Relaxed structures from a DFT study of one triplet O2 molecule in hydrogenated amorphous silicon carbonitride (SiCN:H) with 39% H (modelled as Si36N22C28H54)

They can include metastable forms, forms that only their symmetry keeps from distorting, and reference structures, such as a clean host or a free molecule. Many lattices were held, and may come from another functional. Learned potentials proposed many of the starting structures, and made any amorphous part.

A cell of the film with one added O2 (28 C, 54 H, 22 N, 2 O and 36 Si atoms, net moment 2 μB), relaxed in r2SCAN+rVV10:
142
Lattice="11.5256 -0.1591 -0.205 -0.1579 11.5632 0.3042 -0.2046 0.3051 11.4798" pbc="T T T"
H 8.489 4.994 0.051
C 0.564 6.87 0.221
H 10.507 8.962 0.234
H -0.035 3.512 0.294
C 5.883 3.794 0.267
C 5.529 7.555 0.349
Si 0.421 8.752 0.307
Si 5.949 1.942 0.367
H 8.155 1.112 0.506
H 4.876 4.141 0.538
H 1.55 6.597 0.615
H 5.32 6.533 0.702
Si 10.79 5.578 0.763
H 6.587 4.269 0.961
C 11.444 3.833 1.076
N 2.23 2.068 1.533
H 10.636 3.313 1.617
N 5.702 10.334 1.573
N 1.249 9.408 1.713
Si 2.949 9.662 1.698
H 2.557 4.604 1.766
Si 5.615 8.611 1.933
N 5.632 1.451 1.974
H 9.009 6.136 2.015
H 7.866 8.367 2.062
Si 1.525 3.598 2.155
N 10.014 6.209 2.179
H 9.986 9.057 2.192
H 3.601 7.345 2.291
H 4.999 2.156 2.353
N 3.353 11.145 2.571
H 1.478 6.321 2.655
C 3.89 8.331 2.704
N 7.109 8.331 2.747
Si 5.088 11.396 2.745
Si 2.487 0.866 2.805
H 7.581 5.343 2.804
H 0.029 0.489 2.85
H 4.657 4.795 3.064
C 10.474 8.913 3.162
H 6.712 2.741 3.274
Si 0.64 9.722 3.321
H 8.295 0.946 3.406
H 9.056 3.49 3.645
Si 10.284 7.11 3.629
C 0.735 11.593 3.661
H 9.92 9.537 3.859
Si 1.496 5.816 4.049
N 3.338 1.739 4.089
C 1.223 3.924 4.094
Si 7.908 5.507 4.249
C 6.262 2.865 4.258
H 0.733 0.184 4.436
Si 5.263 4.421 4.373
Si 3.134 8.201 4.446
Si 7.612 8.539 4.378
Si 7.64 0.131 4.467
N 1.475 8.758 4.508
C 5.66 11.311 4.469
Si 5.022 1.438 4.628
C 9.051 3.959 4.646
C 8.739 7.1 4.654
N 2.877 6.482 4.855
N 8.216 10.132 4.863
Si 10.997 4.384 4.972
N 6.334 5.637 4.982
C -0.012 6.405 4.966
Si 2.559 2.981 5.151
N 6.214 8.385 5.331
H 9.055 10.135 5.437
Si 7.672 2.877 5.536
C 4.03 4.063 5.687
H 9.068 7.002 5.695
Si 5.422 9.877 5.711
N 7.776 1.133 5.944
Si 0.727 7.934 5.889
C 3.758 9.208 5.902
H 2.993 9.977 5.979
H 9.971 8.79 6.068
Si 6.048 6.883 6.153
H 11.319 3.865 6.321
Si 3.371 5.626 6.319
H 2.35 11.404 6.294
C 4.883 1.391 6.411
C 10.954 8.832 6.525
H -0.221 10.031 6.767
Si 3.183 0.749 6.941
H 0.994 1.931 6.898
C 2.044 2.254 6.884
Si 6.455 0.697 7.047
Si 5.056 3.164 6.972
N 4.536 6.713 6.969
C 6.895 3.647 7.067
H 7.031 4.726 7.098
H 7.123 6.81 7.181
N 1.877 7.787 7.246
Si 3.595 8.124 7.395
C 6.074 10.445 7.355
N 2.329 5.038 7.591
H 10.825 8.502 7.562
H 6.968 9.866 7.621
O 9.759 5.695 7.685
H 7.294 3.245 8
H 1.362 7.658 8.114
H 1.877 5.723 8.181
O 10.833 5.905 8.238
Si 2.55 3.454 8.288
N 4.244 3.096 8.507
N 6.344 1.308 8.685
Si 4.919 10.291 8.796
H 8.966 11.104 8.84
N 4.155 8.717 8.936
C 3.458 11.55 8.877
H 9.579 1.103 9.241
Si 4.641 1.534 9.163
C 9.043 0.166 9.432
H 0.981 8.902 9.45
H -0.142 10.244 9.613
Si 7.273 0.496 9.891
C 1.992 3.436 10.118
C 0.734 9.766 10.071
H 0.896 3.432 10.201
H 9.408 4.995 10.219
Si 2.202 10.918 10.225
C 6.01 10.569 10.299
H 2.321 4.434 10.46
H 8.892 6.654 10.567
H 0.391 6.9 10.635
H 9.39 11.2 10.555
N 1.647 0.692 10.739
H 5.889 4.448 10.73
H 2.905 7.266 10.668
Si 3.902 8.368 10.656
H 6.468 9.659 10.688
H 0.643 0.668 10.889
C 4.371 1.391 10.97
C 9.173 5.696 11.024
N 7.218 1.52 11.288
Si 2.541 2.03 11.324
H 6.295 7.787 11.322
C 3.286 9.971 11.4
Si 4.755 11.083 11.546

A cell of the film with one added O2 (28 C, 54 H, 22 N, 2 O and 36 Si atoms, net moment 2 μB), relaxed in r2SCAN+rVV10:
142
Lattice="11.5256 -0.1591 -0.205 -0.1579 11.5632 0.3042 -0.2046 0.3051 11.4798" pbc="T T T"
C 0.605 6.89 0.233
H 10.503 8.943 0.24
H -0.051 3.513 0.287
C 5.934 3.785 0.257
Si 0.424 8.766 0.308
Si 5.965 1.934 0.37
C 5.511 7.554 0.354
H 8.158 1.069 0.518
H 4.949 4.158 0.568
Si 10.811 5.602 0.741
H 5.297 6.534 0.709
H 1.584 6.632 0.652
H 6.682 4.252 0.91
C 11.438 3.847 1.063
N 2.225 2.073 1.537
H 10.623 3.347 1.612
N 5.691 10.334 1.576
N 1.238 9.431 1.718
Si 2.938 9.672 1.703
H 2.553 4.608 1.764
Si 5.601 8.612 1.937
N 5.638 1.451 1.977
H 9.004 6.137 1.982
H 7.853 8.369 2.063
Si 1.517 3.604 2.151
N 10.008 6.215 2.153
H 9.987 9.071 2.173
H 3.584 7.353 2.296
H 5.004 2.16 2.35
N 3.347 11.154 2.574
H 1.488 6.323 2.65
C 3.876 8.338 2.708
N 7.097 8.331 2.749
Si 5.082 11.399 2.748
Si 2.481 0.874 2.811
H 7.58 5.339 2.807
H 0.022 0.506 2.865
H 4.656 4.796 3.065
C 10.461 8.923 3.15
H 6.71 2.743 3.279
Si 0.627 9.736 3.327
H 8.286 0.947 3.406
Si 10.273 7.117 3.608
H 9.057 3.49 3.652
C 0.727 11.605 3.672
H 9.894 9.541 3.842
Si 1.494 5.821 4.043
N 3.335 1.745 4.094
C 1.218 3.93 4.093
C 6.26 2.867 4.263
Si 7.904 5.508 4.251
H 0.73 0.194 4.447
Si 5.26 4.423 4.375
Si 3.122 8.21 4.45
Si 7.605 8.539 4.38
Si 7.632 0.133 4.467
N 1.462 8.771 4.513
C 5.652 11.312 4.472
Si 5.018 1.441 4.633
C 8.737 7.102 4.649
C 9.05 3.961 4.653
C -0.02 6.417 4.943
N 2.868 6.489 4.859
N 8.207 10.134 4.862
Si 10.994 4.404 4.969
N 6.331 5.64 4.984
Si 2.554 2.988 5.153
N 6.208 8.386 5.334
H 9.043 10.141 5.441
Si 7.669 2.877 5.541
C 4.025 4.069 5.688
H 9.08 7.006 5.687
Si 5.416 9.878 5.714
N 7.77 1.131 5.945
Si 0.717 7.929 5.886
C 3.749 9.213 5.905
H 9.99 8.845 6.022
H 2.987 9.985 5.984
Si 6.043 6.884 6.156
H 11.334 3.938 6.33
Si 3.365 5.63 6.322
H 2.344 11.412 6.301
C 4.881 1.395 6.417
C 10.933 8.783 6.552
Si 3.178 0.758 6.947
H 0.992 1.943 6.907
C 2.042 2.264 6.89
Si 5.052 3.169 6.971
N 4.531 6.718 6.971
H -0.207 9.95 6.954
Si 6.452 0.696 7.053
C 6.889 3.648 7.07
H 7.031 4.726 7.104
H 7.119 6.81 7.183
N 1.867 7.78 7.244
Si 3.584 8.125 7.395
C 6.065 10.445 7.36
H 10.706 8.324 7.523
N 2.331 5.043 7.6
H 6.957 9.864 7.63
O 10.037 2.507 7.873
H 7.276 3.243 8.006
H 1.353 7.663 8.115
H 1.899 5.733 8.2
Si 2.556 3.46 8.297
N 4.25 3.098 8.51
N 6.359 1.302 8.694
H 9.012 11.4 8.729
Si 4.902 10.292 8.796
O 9.979 3.15 8.915
N 4.137 8.72 8.937
C 3.453 11.56 8.881
Si 4.65 1.537 9.167
H 0.944 8.932 9.437
H -0.161 10.286 9.63
H 9.74 0.749 9.832
C 8.865 11.556 9.804
Si 7.268 0.462 9.902
H 9.661 5.483 9.956
C 2.015 3.452 10.132
C 0.715 9.792 10.071
H 0.92 3.476 10.229
Si 2.193 10.93 10.228
C 5.981 10.558 10.301
H 9.104 10.615 10.313
H 2.373 4.443 10.465
H 0.459 6.908 10.65
N 1.646 0.708 10.741
H 5.902 4.422 10.707
H 2.897 7.266 10.664
Si 3.887 8.372 10.658
H 6.439 9.645 10.685
H 8.78 6.773 10.781
H 0.654 0.66 10.945
C 9.258 5.795 10.925
C 4.376 1.395 10.974
H 8.476 5.076 11.196
N 7.227 1.492 11.295
Si 2.548 2.04 11.33
H 6.278 7.78 11.329
C 3.269 9.974 11.405
Si 4.739 11.082 11.551

A cell of the film with one added O2 (28 C, 54 H, 22 N, 2 O and 36 Si atoms, net moment 2 μB), relaxed in r2SCAN+rVV10:
142
Lattice="11.5256 -0.1591 -0.205 -0.1579 11.5632 0.3042 -0.2046 0.3051 11.4798" pbc="T T T"
C 0.517 6.883 0.196
H 10.508 9.016 0.24
H -0.018 3.511 0.3
C 5.906 3.799 0.262
C 5.53 7.562 0.346
Si 0.409 8.769 0.3
Si 5.955 1.948 0.37
H 8.154 1.099 0.514
H 4.915 4.16 0.571
H 1.511 6.603 0.567
H 5.33 6.537 0.696
Si 10.775 5.564 0.756
H 6.648 4.275 0.913
C -0.061 3.995 1.285
N 2.236 2.069 1.538
H 10.656 3.315 1.621
N 5.703 10.339 1.573
N 1.251 9.405 1.707
Si 2.95 9.663 1.696
H 2.576 4.603 1.791
Si 5.616 8.616 1.932
N 5.631 1.455 1.975
H 8.99 6.107 2.017
H 7.867 8.367 2.066
Si 1.536 3.599 2.165
N 9.997 6.195 2.17
H 9.99 9.051 2.172
H 4.991 2.157 2.349
H 3.605 7.346 2.288
H 1.477 6.315 2.648
N 3.353 11.145 2.572
C 3.892 8.332 2.701
N 7.109 8.333 2.749
Si 5.088 11.399 2.746
H 0.028 0.489 2.843
Si 2.486 0.865 2.808
H 7.573 5.344 2.804
H 4.651 4.793 3.062
C 10.471 8.906 3.145
H 6.708 2.744 3.274
Si 0.637 9.72 3.313
H 8.293 0.95 3.407
H 9.055 3.495 3.644
Si 10.276 7.105 3.617
C 0.731 11.59 3.656
H 9.911 9.53 3.838
Si 1.494 5.816 4.046
N 3.334 1.739 4.093
C 1.221 3.925 4.105
Si 7.901 5.51 4.248
C 6.259 2.868 4.259
H 0.725 0.179 4.43
Si 5.257 4.422 4.372
Si 3.135 8.202 4.441
Si 7.613 8.542 4.381
Si 7.639 0.135 4.468
N 1.476 8.759 4.498
C 5.66 11.314 4.47
Si 5.02 1.441 4.63
C 9.047 3.962 4.646
C 8.738 7.1 4.654
N 2.874 6.484 4.853
N 8.217 10.137 4.861
Si 10.989 4.395 4.982
N 6.326 5.642 4.976
C -0.017 6.409 4.955
Si 2.557 2.983 5.157
N 6.216 8.39 5.337
H 9.065 10.145 5.422
Si 7.669 2.88 5.535
C 4.027 4.067 5.688
H 9.076 6.999 5.694
Si 5.42 9.881 5.711
N 7.774 1.136 5.945
Si 0.728 7.933 5.876
C 3.755 9.21 5.898
H 9.983 8.815 6.043
H 2.991 9.98 5.973
Si 6.044 6.884 6.149
H 11.293 3.908 6.349
Si 3.367 5.629 6.32
H 2.349 11.407 6.3
C 4.881 1.397 6.412
C 10.959 8.823 6.517
H -0.201 10.013 6.816
Si 3.182 0.754 6.945
H 0.993 1.936 6.904
C 2.043 2.257 6.89
Si 6.453 0.703 7.049
Si 5.055 3.169 6.972
N 4.533 6.718 6.967
C 6.893 3.651 7.066
H 7.031 4.73 7.095
H 7.122 6.795 7.17
N 1.874 7.785 7.239
Si 3.592 8.128 7.392
C 6.069 10.452 7.355
H 10.807 8.442 7.532
N 2.327 5.042 7.593
H 6.964 9.874 7.617
H 7.293 3.251 7.999
H 1.357 7.664 8.107
H 1.878 5.728 8.185
Si 2.551 3.459 8.292
N 4.245 3.102 8.508
N 6.345 1.314 8.687
Si 4.917 10.296 8.797
H 8.968 11.194 8.781
N 4.152 8.721 8.935
C 3.459 11.557 8.88
Si 4.643 1.541 9.165
O 8.013 8.279 9.245
H 9.59 1.122 9.315
O 9.237 8.317 9.325
C 9.044 0.178 9.424
H 0.98 8.914 9.444
H -0.139 10.258 9.604
Si 7.274 0.5 9.891
H 9.533 5.421 10.002
C 1.998 3.442 10.123
C 0.734 9.778 10.066
H 0.901 3.442 10.207
Si 2.202 10.926 10.226
C 6.007 10.576 10.301
H 2.331 4.44 10.463
H 9.38 11.139 10.502
H 0.324 6.926 10.605
N 1.649 0.699 10.743
H 5.872 4.439 10.712
H 2.901 7.274 10.674
Si 3.9 8.374 10.656
H 6.457 9.67 10.703
H 0.645 0.677 10.891
C 4.373 1.4 10.972
C 9.167 5.569 11.025
H 8.444 6.391 11.001
N 7.222 1.519 11.293
Si 2.544 2.036 11.328
H 8.621 4.66 11.302
H 6.295 7.804 11.314
C 3.287 9.978 11.4
Si 4.754 11.093 11.548

A cell of the film with one added O2 (28 C, 54 H, 22 N, 2 O and 36 Si atoms, net moment 2 μB), relaxed in r2SCAN+rVV10:
142
Lattice="11.5256 -0.1591 -0.205 -0.1579 11.5632 0.3042 -0.2046 0.3051 11.4798" pbc="T T T"
C 5.896 3.798 0.248
C 0.601 6.894 0.239
H 10.508 8.963 0.226
H -0.038 3.522 0.296
Si 0.428 8.772 0.308
Si 5.945 1.947 0.355
C 5.524 7.56 0.351
H 8.106 1.07 0.527
O 10.637 0.725 0.59
H 4.906 4.162 0.554
H 5.316 6.539 0.704
H 1.581 6.637 0.655
Si 10.813 5.601 0.75
H 6.636 4.268 0.907
C 11.445 3.852 1.073
O 9.911 -0.09 1.152
N 2.202 2.055 1.54
H 10.624 3.35 1.61
N 5.7 10.339 1.572
N 1.242 9.439 1.719
Si 2.944 9.674 1.701
H 2.561 4.587 1.788
Si 5.61 8.617 1.935
N 5.647 1.456 1.966
H 9.003 6.137 1.988
H 7.861 8.391 2.063
H 10.021 9.015 2.149
Si 1.512 3.592 2.165
N 10.008 6.211 2.161
H 3.593 7.353 2.287
H 5.031 2.169 2.359
N 3.355 11.155 2.572
H 1.48 6.31 2.657
C 3.882 8.337 2.704
N 7.105 8.338 2.749
Si 5.09 11.405 2.743
Si 2.485 0.867 2.818
H 7.577 5.346 2.805
H 0.022 0.539 3.143
H 4.653 4.799 3.067
C 10.468 8.908 3.142
H 6.714 2.749 3.278
Si 0.632 9.729 3.334
H 8.293 0.956 3.411
H 9.052 3.494 3.647
Si 10.277 7.107 3.619
H 9.872 9.54 3.796
C 0.775 11.579 3.763
N 3.343 1.752 4.088
C 1.212 3.92 4.107
Si 1.49 5.81 4.051
Si 7.902 5.511 4.249
C 6.26 2.871 4.26
Si 5.258 4.425 4.376
Si 3.127 8.199 4.446
Si 7.61 8.543 4.38
Si 7.636 0.138 4.468
N 1.466 8.749 4.508
C 5.657 11.318 4.468
Si 5.02 1.446 4.631
C 9.045 3.962 4.649
C 8.738 7.103 4.654
N 2.871 6.48 4.858
N 8.214 10.139 4.859
H 0.788 11.634 4.862
Si 10.985 4.39 4.986
N 6.33 5.643 4.983
C -0.021 6.402 4.958
Si 2.556 2.985 5.156
N 6.212 8.391 5.333
H 9.069 10.152 5.41
Si 7.667 2.882 5.539
C 4.027 4.068 5.692
H 9.075 7.005 5.693
Si 5.415 9.882 5.709
N 7.771 1.137 5.946
Si 0.722 7.921 5.887
C 3.751 9.209 5.9
H 10 8.851 6.011
H 2.985 9.977 5.976
Si 6.045 6.887 6.154
Si 3.366 5.628 6.324
H 2.359 11.405 6.298
C 4.88 1.398 6.412
H 11.287 3.904 6.354
C 10.941 8.784 6.545
Si 3.183 0.754 6.944
H 0.99 1.932 6.898
C 2.04 2.255 6.888
H -0.196 9.949 6.949
Si 6.448 0.701 7.048
Si 5.052 3.169 6.976
N 4.533 6.717 6.97
C 6.891 3.651 7.07
H 7.029 4.73 7.101
H 7.121 6.814 7.181
N 1.873 7.778 7.245
Si 3.589 8.125 7.394
C 6.068 10.449 7.353
H 10.706 8.327 7.516
N 2.324 5.039 7.596
H 6.962 9.868 7.616
H 7.291 3.249 8.002
H 1.359 7.665 8.117
H 1.872 5.725 8.184
Si 2.545 3.456 8.293
N 4.238 3.099 8.51
N 6.335 1.313 8.685
H 8.87 11.237 8.662
Si 4.914 10.293 8.794
N 4.149 8.72 8.935
C 3.458 11.552 8.876
Si 4.634 1.537 9.166
H 9.62 1.04 9.317
C 9.013 0.128 9.356
H 0.964 8.909 9.446
H -0.146 10.261 9.612
Si 7.268 0.493 9.881
H 9.662 5.333 10
C 1.987 3.439 10.125
C 0.729 9.778 10.066
H 0.889 3.437 10.206
Si 2.201 10.921 10.219
C 6.001 10.57 10.297
H 9.328 10.984 10.35
H 2.316 4.438 10.467
N 1.643 0.697 10.724
H 5.867 4.441 10.7
H 8.837 6.737 10.689
H 0.451 6.913 10.655
H 2.907 7.266 10.665
Si 3.898 8.372 10.656
H 6.462 9.661 10.686
H 0.636 0.682 10.843
C 9.267 5.757 10.931
C 4.359 1.395 10.972
N 7.214 1.523 11.274
Si 2.529 2.029 11.328
H 8.449 5.104 11.258
H 6.292 7.793 11.326
C 3.279 9.975 11.402
Si 4.749 11.087 11.546

A cell of the film with one added O2 (28 C, 54 H, 22 N, 2 O and 36 Si atoms, net moment 2 μB), relaxed in r2SCAN+rVV10:
142
Lattice="11.5256 -0.1591 -0.205 -0.1579 11.5632 0.3042 -0.2046 0.3051 11.4798" pbc="T T T"
C 0.527 6.89 0.237
H -0.027 3.513 0.337
C 5.896 3.808 0.295
Si 0.409 8.775 0.338
H 10.509 9.02 0.28
Si 5.945 1.957 0.404
C 5.528 7.571 0.379
H 8.147 1.115 0.546
H 4.907 4.171 0.605
H 1.518 6.616 0.618
H 5.327 6.546 0.728
Si 10.778 5.572 0.786
H 6.64 4.284 0.945
C -0.068 4 1.32
N 2.229 2.075 1.571
N 5.697 10.347 1.605
H 10.649 3.326 1.66
N 1.249 9.415 1.743
Si 2.947 9.671 1.73
H 2.57 4.608 1.825
N 5.623 1.463 2.009
H 8.986 6.111 2.044
Si 5.612 8.624 1.965
H 7.862 8.368 2.101
Si 1.53 3.604 2.199
N 9.992 6.205 2.196
H 9.982 9.065 2.211
H 3.601 7.353 2.321
H 4.984 2.165 2.385
N 3.348 11.152 2.607
H 1.472 6.32 2.682
C 3.888 8.339 2.735
Si 2.481 0.871 2.842
H 7.569 5.35 2.836
N 7.103 8.342 2.784
Si 5.083 11.407 2.779
H 0.022 0.498 2.883
H 4.643 4.797 3.094
C 10.466 8.915 3.181
H 6.701 2.75 3.307
Si 0.632 9.728 3.349
H 8.289 0.956 3.442
Si 10.27 7.112 3.647
H 9.048 3.501 3.677
C 0.726 11.598 3.693
H 9.909 9.535 3.88
N 3.329 1.746 4.127
C 1.215 3.931 4.139
Si 1.488 5.822 4.079
C 6.253 2.874 4.292
Si 7.895 5.516 4.28
Si 5.25 4.427 4.404
Si 7.608 8.548 4.416
Si 7.634 0.141 4.503
H 0.724 0.185 4.468
Si 3.13 8.209 4.474
N 1.471 8.766 4.533
C 5.655 11.32 4.503
Si 5.014 1.447 4.663
C 9.04 3.969 4.679
C 8.733 7.106 4.686
N 2.868 6.49 4.886
N 8.213 10.143 4.898
Si 10.982 4.402 5.015
N 6.319 5.648 5.006
C -0.023 6.416 4.986
Si 2.55 2.989 5.19
N 6.213 8.395 5.373
H 9.055 10.148 5.468
Si 7.662 2.887 5.568
C 4.02 4.074 5.721
H 9.072 7.005 5.725
Si 5.415 9.887 5.745
Si 0.723 7.939 5.91
C 3.751 9.217 5.931
N 7.767 1.144 5.979
H 2.986 9.987 6.006
H 9.975 8.815 6.1
Si 6.037 6.888 6.183
H 2.342 11.412 6.332
C 4.874 1.403 6.445
H 11.285 3.916 6.383
Si 3.359 5.636 6.353
C 10.959 8.83 6.557
H -0.204 10.022 6.84
H 0.985 1.942 6.936
C 2.035 2.263 6.922
Si 3.175 0.76 6.978
Si 5.047 3.176 7.005
N 4.526 6.723 7
Si 6.445 0.711 7.082
C 6.885 3.658 7.098
H 7.022 4.737 7.126
H 7.111 6.792 7.205
N 1.87 7.791 7.272
Si 3.587 8.134 7.425
C 6.063 10.46 7.389
N 2.319 5.048 7.626
H 10.824 8.46 7.579
H 6.959 9.883 7.649
H 7.286 3.26 8.032
H 1.353 7.669 8.14
H 1.87 5.735 8.217
Si 2.543 3.466 8.324
N 4.236 3.109 8.54
N 6.336 1.323 8.72
O 8.602 8.359 8.694
Si 4.91 10.305 8.83
H 8.983 11.237 8.816
C 3.451 11.564 8.913
N 4.148 8.728 8.968
Si 4.634 1.549 9.198
H 9.555 1.191 9.327
C 9.044 0.229 9.451
H 0.981 8.917 9.482
H -0.148 10.255 9.637
Si 7.269 0.514 9.924
O 8.524 8.592 9.896
H 9.586 5.397 10.026
C 0.727 9.781 10.1
H 0.892 3.448 10.241
C 1.989 3.448 10.156
C 6.003 10.587 10.332
Si 2.195 10.932 10.259
H 2.321 4.446 10.496
H 9.403 11.22 10.536
H 0.345 6.929 10.647
H 5.862 4.447 10.744
H 2.9 7.28 10.707
Si 3.897 8.382 10.689
H 6.448 9.68 10.737
N 1.641 0.705 10.776
H 0.637 0.685 10.921
C 4.365 1.408 11.005
C 9.192 5.588 11.031
H 8.501 6.434 10.96
N 7.213 1.53 11.327
H 8.605 4.706 11.315
H 6.293 7.813 11.348
Si 2.536 2.042 11.361
C 3.282 9.986 11.432
Si 4.748 11.102 11.58

A cell of the film with one added O2 (28 C, 54 H, 22 N, 2 O and 36 Si atoms, net moment 2 μB), relaxed in r2SCAN+rVV10:
142
Lattice="11.5256 -0.1591 -0.205 -0.1579 11.5632 0.3042 -0.2046 0.3051 11.4798" pbc="T T T"
H 11.463 3.283 0.078
C 0.586 6.825 0.222
H 10.5 8.892 0.199
H 8.229 1.439 0.277
C 5.831 3.782 0.274
C 5.523 7.527 0.329
Si 0.421 8.705 0.29
Si 5.908 1.93 0.355
H 4.846 4.132 0.613
H 1.568 6.562 0.631
Si 10.796 5.535 0.738
H 5.325 6.501 0.676
H 6.581 4.256 0.919
O 10.024 0.055 1.007
C 11.419 3.78 1.057
N 2.19 2.007 1.523
O 8.891 10.89 1.483
H 10.603 3.28 1.605
N 5.682 10.299 1.559
N 1.234 9.377 1.699
Si 2.935 9.623 1.684
H 2.531 4.542 1.764
Si 5.601 8.576 1.917
N 5.599 1.421 1.96
H 8.996 6.048 1.994
H 7.852 8.323 2.045
Si 1.492 3.54 2.148
H 10.053 8.902 2.098
N 10.001 6.139 2.156
H 4.954 2.116 2.339
H 3.589 7.303 2.272
H 1.463 6.267 2.645
N 3.336 11.103 2.561
C 3.875 8.289 2.688
N 7.095 8.29 2.73
Si 5.07 11.362 2.73
Si 2.465 0.816 2.801
H 7.562 5.303 2.791
H 0.005 0.471 3.005
H 4.632 4.761 3.054
C 10.464 8.837 3.109
H 6.689 2.708 3.257
Si 0.621 9.675 3.312
H 8.277 0.93 3.4
H 9.039 3.452 3.632
Si 10.268 7.047 3.608
H 9.836 9.48 3.72
C 0.738 11.533 3.711
Si 1.478 5.765 4.038
N 3.32 1.704 4.071
C 1.196 3.875 4.09
C 6.242 2.831 4.242
Si 7.887 5.468 4.236
Si 7.623 0.1 4.447
Si 5.24 4.385 4.361
Si 3.118 8.155 4.429
Si 7.603 8.502 4.36
N 1.458 8.707 4.493
C 5.645 11.274 4.452
Si 5.003 1.404 4.609
C 9.03 3.919 4.634
C 8.726 7.058 4.638
N 2.859 6.437 4.843
N 8.209 10.102 4.824
H 0.679 11.628 4.806
Si 10.972 4.343 4.973
N 6.313 5.602 4.965
C -0.03 6.355 4.952
Si 2.539 2.94 5.14
N 6.208 8.351 5.319
H 9.084 10.123 5.341
Si 7.65 2.839 5.52
C 4.009 4.025 5.675
H 9.061 6.962 5.679
Si 5.406 9.839 5.694
N 7.753 1.096 5.927
Si 0.713 7.879 5.873
C 3.743 9.166 5.883
H 9.992 8.818 5.987
H 2.977 9.936 5.957
Si 6.034 6.847 6.138
H 11.272 3.85 6.34
Si 3.353 5.587 6.31
H 2.332 11.359 6.285
C 4.857 1.354 6.389
C 10.93 8.744 6.526
Si 3.163 0.71 6.928
H 0.972 1.891 6.882
C 2.022 2.212 6.872
H -0.203 9.907 6.936
Si 6.428 0.659 7.022
Si 5.035 3.124 6.958
N 4.522 6.677 6.954
C 6.873 3.609 7.051
H 7.009 4.689 7.079
H 7.11 6.769 7.165
N 1.865 7.741 7.232
C 6.056 10.408 7.338
Si 3.582 8.088 7.38
H 10.688 8.285 7.494
N 2.308 4.999 7.579
H 6.954 9.835 7.603
H 7.274 3.211 7.984
H 1.351 7.621 8.102
H 1.855 5.685 8.168
Si 2.527 3.415 8.275
N 4.22 3.06 8.491
N 6.308 1.275 8.65
H 8.896 11.382 8.627
Si 4.908 10.262 8.784
N 4.147 8.685 8.921
C 3.439 11.514 8.863
Si 4.615 1.5 9.147
C 9.012 0.18 9.357
H 9.615 1.094 9.412
H 0.974 8.855 9.431
H -0.155 10.191 9.595
Si 7.25 0.497 9.863
H 9.626 5.265 9.994
C 1.972 3.394 10.109
C 0.724 9.719 10.052
H 0.876 3.397 10.192
Si 2.185 10.877 10.208
C 6.002 10.557 10.289
H 9.318 10.981 10.297
H 2.309 4.389 10.451
H 0.429 6.846 10.637
H 2.903 7.226 10.65
Si 3.893 8.333 10.639
N 1.62 0.647 10.72
H 5.771 4.437 10.726
H 8.827 6.688 10.676
H 6.474 9.655 10.683
H 0.627 0.593 10.919
C 9.242 5.703 10.924
C 4.347 1.356 10.956
N 7.177 1.554 11.236
Si 2.511 1.983 11.313
H 8.412 5.068 11.258
H 6.29 7.773 11.302
C 3.272 9.934 11.385
Si 4.736 11.051 11.534
